Relaxed structures: Fm-3m Al(100) on Fm-3m MnSe(100)

4 cells of Al(100) on 1 of MnSe(100), with [001] along [011]; the film is strained by −4.0% and −4.1% in the plane and +4.5% along its normal. The learned potential PET-MAD placed the film on the substrate, for up to three pairs of terminations. DFT then relaxed up to 6 Å on each side of the interface, with the rest of the substrate held and the rest of the film rigid, and the same atoms of each slab alone.

The interface (Al24Mn18Se18), relaxed in r2SCAN+rVV10:
60
Lattice="3.8196 0 0 0 7.63 0 0 0 50.4" pbc="T T F"
Se 1.908 1.881 7.635
Se 1.908 5.695 7.636
Mn 3.817 3.79 7.859
Mn 3.817 7.606 7.859
Mn 1.91 1.881 10.387
Mn 1.91 5.696 10.387
Se 0 3.786 10.496
Se 0 7.6 10.496
Se 1.91 1.88 13.203
Mn 0 3.788 13.203
Se 1.91 5.695 13.203
Mn 0 7.603 13.203
Mn 1.91 1.885 15.902
Se 0 3.792 15.902
Mn 1.91 5.7 15.902
Se 0 7.607 15.902
Se 1.91 1.889 18.601
Mn 0 3.797 18.601
Se 1.91 5.704 18.601
Mn 0 7.612 18.601
Mn 1.91 1.894 21.3
Se 0 3.801 21.3
Mn 1.91 5.709 21.3
Se 0 7.616 21.3
Se 1.91 1.898 23.999
Mn 0 3.806 23.999
Se 1.91 5.713 23.999
Mn 0 7.621 23.999
Mn 1.908 1.901 26.712
Se 3.818 3.806 26.742
Mn 1.908 5.716 26.711
Se 3.818 7.62 26.742
Se 1.906 1.9 29.432
Se 1.906 5.715 29.432
Mn 3.815 3.813 29.507
Mn 3.815 7.628 29.507
Al 1.921 1.882 32.112
Al 1.921 5.696 32.113
Al 0.01 3.79 32.402
Al 0.01 7.605 32.402
Al 0.011 1.882 34.42
Al 1.921 3.79 34.418
Al 0.011 5.697 34.42
Al 1.921 7.605 34.418
Al 1.921 1.882 36.505
Al 1.921 5.697 36.505
Al 0.012 3.79 36.585
Al 0.012 7.605 36.585
Al 0.012 1.883 38.638
Al 1.921 3.79 38.638
Al 0.012 5.698 38.638
Al 1.921 7.605 38.638
Al 1.92 1.881 40.725
Al 0.01 3.788 40.725
Al 1.92 5.696 40.725
Al 0.01 7.603 40.725
Al 0.012 1.879 42.815
Al 1.922 3.787 42.815
Al 0.012 5.694 42.815
Al 1.922 7.601 42.815

The strained slab of Fm-3m Al(100) alone (Al24), relaxed in r2SCAN+rVV10:
24
Lattice="3.8196 0 0 0 7.63 0 0 0 24" pbc="T T F"
Al 1.921 1.881 6.69
Al 0.011 3.789 6.69
Al 1.921 5.696 6.69
Al 0.011 7.604 6.69
Al 0.012 1.881 8.816
Al 1.921 3.789 8.816
Al 0.012 5.696 8.816
Al 1.921 7.604 8.816
Al 1.921 1.881 10.937
Al 0.012 3.789 10.937
Al 1.921 5.696 10.937
Al 0.012 7.604 10.937
Al 0.012 1.882 13.034
Al 1.921 3.789 13.034
Al 0.012 5.697 13.034
Al 1.921 7.604 13.034
Al 1.92 1.879 15.121
Al 0.01 3.787 15.121
Al 1.92 5.694 15.121
Al 0.01 7.602 15.121
Al 0.012 1.878 17.211
Al 1.922 3.785 17.211
Al 0.012 5.693 17.211
Al 1.922 7.6 17.211
